Relaxed surfaces of GaTi2Ni2Tc (P-3m1)

Miller indices refer to the conventional cell with roughly a = 4.2 Å, c = 5.2 Å. A slab's termination, or an adsorbate's site, needn't be the most stable one. Unless it was free, the lattice is the bulk crystal's, which may come from another functional.

A (11-20) slab (4 Ga, 8 Ni, 4 Tc and 8 Ti atoms), relaxed in RPBE:
24
Lattice="5.3225 0 0 0 7.3842 0 0 0 21.0949" pbc="T T F"
Ga 0 0 7.26
Tc 2.661 0 7.44
Ti 1.668 2.423 7.38
Ti 3.654 4.961 7.38
Ni 4.289 2.426 7.472
Ni 1.034 4.958 7.472
Tc 2.661 3.692 9.432
Ti 3.635 1.178 9.458
Ni 1.017 1.294 9.491
Ga 0 3.692 9.492
Ni 4.306 6.09 9.491
Ti 1.687 6.206 9.458
Ga 0 0 11.603
Ni 4.306 2.398 11.603
Ti 1.687 2.514 11.637
Ti 3.635 4.87 11.637
Ni 1.017 4.986 11.603
Tc 2.661 0 11.663
Ni 1.034 1.266 13.623
Ni 4.289 6.118 13.623
Ti 3.654 1.269 13.714
Tc 2.661 3.692 13.655
Ti 1.668 6.116 13.714
Ga 0 3.692 13.835

A (11-20) slab with CO added as an adsorbate (1 C, 4 Ga, 8 Ni, 1 O, 4 Tc and 8 Ti atoms), relaxed in RPBE with the first 12 atoms held:
26
Lattice="5.3225 0 0 0 7.3842 0 0 0 21.0949" pbc="T T F"
Ga 0 0 6.01
Ti 1.668 2.423 6.13
Ti 3.654 4.961 6.13
Tc 2.661 0 6.19
Ni 4.289 2.426 6.222
Ni 1.034 4.958 6.222
Ti 3.635 1.178 8.208
Ni 1.017 1.294 8.241
Ga 0 3.692 8.242
Tc 2.661 3.692 8.182
Ni 4.306 6.09 8.241
Ti 1.687 6.206 8.208
Ni 4.294 2.394 10.339
Ni 1.016 4.989 10.334
Tc 2.651 0.003 10.447
Ti 1.686 2.512 10.363
Ti 3.614 4.88 10.38
Ga 5.316 7.368 10.353
Ni 1.06 1.385 12.403
Tc 2.644 3.715 12.389
Ti 3.726 1.267 12.514
Ga 5.299 3.697 12.52
Ni 4.159 6.043 12.474
Ti 1.591 6.086 12.614
C 5.222 0.076 13.43
O 0.772 6.964 14.254

A (11-20) slab with CO added as an adsorbate (1 C, 4 Ga, 8 Ni, 1 O, 4 Tc and 8 Ti atoms), relaxed in RPBE with the first 12 atoms held:
26
Lattice="5.3225 0 0 0 7.3842 0 0 0 21.0949" pbc="T T F"
Ga 0 0 6.01
Ti 1.668 2.423 6.13
Ti 3.654 4.961 6.13
Tc 2.661 0 6.19
Ni 4.289 2.426 6.222
Ni 1.034 4.958 6.222
Ti 3.635 1.178 8.208
Ni 1.017 1.294 8.241
Ga 0 3.692 8.242
Tc 2.661 3.692 8.182
Ni 4.306 6.09 8.241
Ti 1.687 6.206 8.208
Tc 2.659 0.002 10.406
Ni 4.227 2.442 10.381
Ti 1.627 2.457 10.35
Ni 1.097 4.943 10.385
Ti 3.691 4.929 10.35
Ga 5.321 7.383 10.354
Ni 1.007 1.239 12.353
Ni 4.303 6.152 12.356
Ti 3.616 1.279 12.493
Ga 5.317 3.702 12.504
Ti 1.699 6.109 12.497
Tc 2.653 3.69 12.559
C 2.69 3.633 14.497
O 2.707 3.603 15.666
